Relaxed structures from a DFT study of these cases:
- Pt in place of one Mo atom 1.1 Å below the Si-terminated tetragonal MoSi2(112) surface
- Pt in place of one Mo atom 3.1 Å below the Si-terminated tetragonal MoSi2(112) surface
- Pt in place of one Mo atom 5.0 Å below the Si-terminated tetragonal MoSi2(112) surface

They can include metastable forms, forms that only their symmetry keeps from distorting, and reference structures, such as a clean host or a free molecule. Many lattices were held, and may come from another functional. Learned potentials proposed many of the starting structures, and made any amorphous part.

A slab (19 Mo, 1 Pt and 48 Si atoms), relaxed in rev-vdW-DF2 with the first 20 atoms held:
68
Lattice="9.0932 0 0 -4.5466 9.0856 0 0 0 24" pbc="T T F"
Si 2.273 3.452 5.5
Si 6.82 3.452 5.5
Si -2.273 7.995 5.5
Si 2.273 7.995 5.5
Si 0 2.289 6.172
Si 4.546 2.289 6.172
Si 0 6.832 6.172
Si 4.546 6.832 6.172
Mo 2.273 1.168 6.82
Mo 6.82 1.168 6.82
Mo -2.273 5.711 6.82
Mo 2.273 5.711 6.82
Si 0 0.047 7.468
Si 4.546 0.047 7.468
Si 0 4.59 7.468
Si 4.546 4.59 7.468
Si 2.273 3.426 8.141
Si 6.82 3.426 8.141
Si -2.273 7.969 8.141
Si 2.273 7.969 8.141
Mo 0.002 2.295 8.803
Mo 4.546 2.295 8.803
Mo 0.002 6.838 8.802
Mo 4.545 6.838 8.802
Si 2.273 1.166 9.403
Si 6.82 1.161 9.399
Si -2.273 5.706 9.373
Si 2.273 5.709 9.405
Si 0 0.007 10.096
Si 4.547 0.007 10.096
Si 0.005 4.548 10.096
Si 4.542 4.548 10.095
Mo 2.273 3.431 10.761
Mo 6.82 3.424 10.754
Mo -2.273 7.962 10.765
Mo 2.273 7.968 10.762
Si -0.002 2.308 11.432
Si 4.548 2.308 11.431
Si 0 6.847 11.434
Si 4.544 6.847 11.434
Si -2.274 5.67 11.943
Si 6.82 1.134 12.076
Si 2.274 1.158 12.067
Si 2.272 5.684 12.097
Mo 0.004 0.011 12.716
Mo 4.541 0.011 12.716
Mo -0.017 4.561 12.738
Mo 4.561 4.562 12.734
Si 2.274 3.412 13.326
Si 6.818 3.369 13.334
Si 2.275 7.968 13.347
Si -2.274 8.023 13.357
Si -0.024 2.284 14.187
Si 4.57 2.288 14.193
Si 0.053 6.843 14.176
Si 4.495 6.84 14.177
Pt -2.275 5.72 14.454
Mo 2.273 1.135 14.621
Mo 6.818 1.114 14.643
Mo 2.273 5.634 14.672
Si -4.492 9.054 15.322
Si -0.057 9.055 15.322
Si -0.059 4.543 15.366
Si 4.604 4.538 15.362
Si 2.271 3.311 15.822
Si 2.27 7.912 15.88
Si 6.833 3.333 16.06
Si -2.282 7.876 16.101

A slab (19 Mo, 1 Pt and 48 Si atoms), relaxed in rev-vdW-DF2 with the first 20 atoms held:
68
Lattice="9.0932 0 0 -4.5466 9.0856 0 0 0 24" pbc="T T F"
Si 2.273 3.452 5.5
Si 6.82 3.452 5.5
Si -2.273 7.995 5.5
Si 2.273 7.995 5.5
Si 0 2.289 6.172
Si 4.546 2.289 6.172
Si 0 6.832 6.172
Si 4.546 6.832 6.172
Mo 2.273 1.168 6.82
Mo 6.82 1.168 6.82
Mo -2.273 5.711 6.82
Mo 2.273 5.711 6.82
Si 0 0.047 7.468
Si 4.546 0.047 7.468
Si 0 4.59 7.468
Si 4.546 4.59 7.468
Si 2.273 3.426 8.141
Si 6.82 3.426 8.141
Si -2.273 7.969 8.141
Si 2.273 7.969 8.141
Mo 0 2.295 8.813
Mo 4.546 2.296 8.807
Mo 0.001 6.838 8.821
Mo 4.546 6.836 8.815
Si 2.274 1.163 9.409
Si 6.82 1.163 9.41
Si -2.27 5.705 9.407
Si 2.271 5.706 9.407
Si 0.001 0 10.021
Si 4.547 0.004 10.1
Si 4.546 4.538 10.1
Si 0 4.561 10.102
Mo 2.272 3.419 10.766
Mo 6.82 3.418 10.766
Mo -2.287 7.971 10.77
Mo 2.288 7.973 10.773
Si 4.547 2.321 11.436
Si -0.001 2.353 11.408
Si -0.001 6.834 11.44
Si 4.546 6.793 11.404
Si 2.321 1.163 12.063
Si 6.775 1.161 12.069
Si -2.284 5.68 12.099
Si 2.28 5.681 12.101
Pt 0.007 0.019 12.599
Mo 4.546 0.008 12.71
Mo -0.003 4.539 12.722
Mo 4.544 4.574 12.73
Si 2.247 3.402 13.355
Si 6.84 3.401 13.359
Si -2.212 7.906 13.355
Si 2.205 7.91 13.358
Si 4.543 2.278 14.175
Si -0.002 6.837 14.244
Si -0.003 2.413 14.39
Si 4.545 6.728 14.455
Mo 2.244 1.106 14.599
Mo 6.831 1.107 14.61
Mo -2.275 5.651 14.649
Mo 2.267 5.651 14.648
Si 4.547 9.069 15.187
Si 4.548 0.037 15.329
Si 4.544 4.472 15.349
Si -0.002 4.594 15.371
Si 2.295 3.317 15.903
Si 6.794 3.323 15.907
Si -2.256 7.904 15.885
Si 2.313 7.901 15.886

A slab (19 Mo, 1 Pt and 48 Si atoms), relaxed in rev-vdW-DF2 with the first 20 atoms held:
68
Lattice="9.0932 0 0 -4.5466 9.0856 0 0 0 24" pbc="T T F"
Si 2.273 3.452 5.5
Si 6.82 3.452 5.5
Si -2.273 7.995 5.5
Si 2.273 7.995 5.5
Si 0 2.289 6.172
Si 4.546 2.289 6.172
Si 0 6.832 6.172
Si 4.546 6.832 6.172
Mo 2.273 1.168 6.82
Mo 6.82 1.168 6.82
Mo -2.273 5.711 6.82
Mo 2.273 5.711 6.82
Si 0 0.047 7.468
Si 4.546 0.047 7.468
Si 0 4.59 7.468
Si 4.546 4.59 7.468
Si 2.273 3.426 8.141
Si 6.82 3.426 8.141
Si -2.273 7.969 8.141
Si 2.273 7.969 8.141
Mo -0.004 2.285 8.825
Mo 4.55 2.285 8.825
Mo 0.024 6.848 8.839
Mo 4.523 6.846 8.838
Si 2.273 1.179 9.4
Si 6.819 1.223 9.38
Si 2.274 5.639 9.369
Si -2.273 5.7 9.414
Si 0.07 0.027 10.092
Si 4.476 0.028 10.093
Si 4.544 4.549 10.111
Si 0.002 4.55 10.112
Mo 2.273 3.429 10.761
Mo 6.819 3.409 10.765
Mo -2.274 7.957 10.758
Pt 2.27 7.968 10.772
Si -0.003 2.291 11.459
Si 4.549 2.291 11.46
Si -0.062 6.815 11.487
Si 4.608 6.815 11.485
Si 2.273 1.126 12.094
Si 6.82 1.193 12.145
Si 2.273 5.625 12.14
Si -2.274 5.653 12.112
Mo 0.006 4.546 12.712
Mo 4.54 4.545 12.713
Mo 0.031 9.063 12.69
Mo 4.515 9.061 12.69
Si 2.271 3.378 13.365
Si 6.818 3.411 13.371
Si -2.273 7.93 13.353
Si 2.269 7.936 13.487
Si 0.001 2.292 14.262
Si 4.542 2.29 14.26
Si 0.001 6.826 14.271
Si 4.54 6.824 14.266
Mo 2.271 1.09 14.631
Mo 6.818 1.109 14.65
Mo -2.275 5.642 14.66
Mo 2.272 5.646 14.652
Si -0.006 4.529 15.332
Si 4.533 4.527 15.331
Si -0.003 9.069 15.314
Si 4.52 9.07 15.313
Si 2.235 3.323 15.892
Si 6.778 3.33 15.896
Si -2.353 7.88 15.882
Si 2.205 7.876 16.006
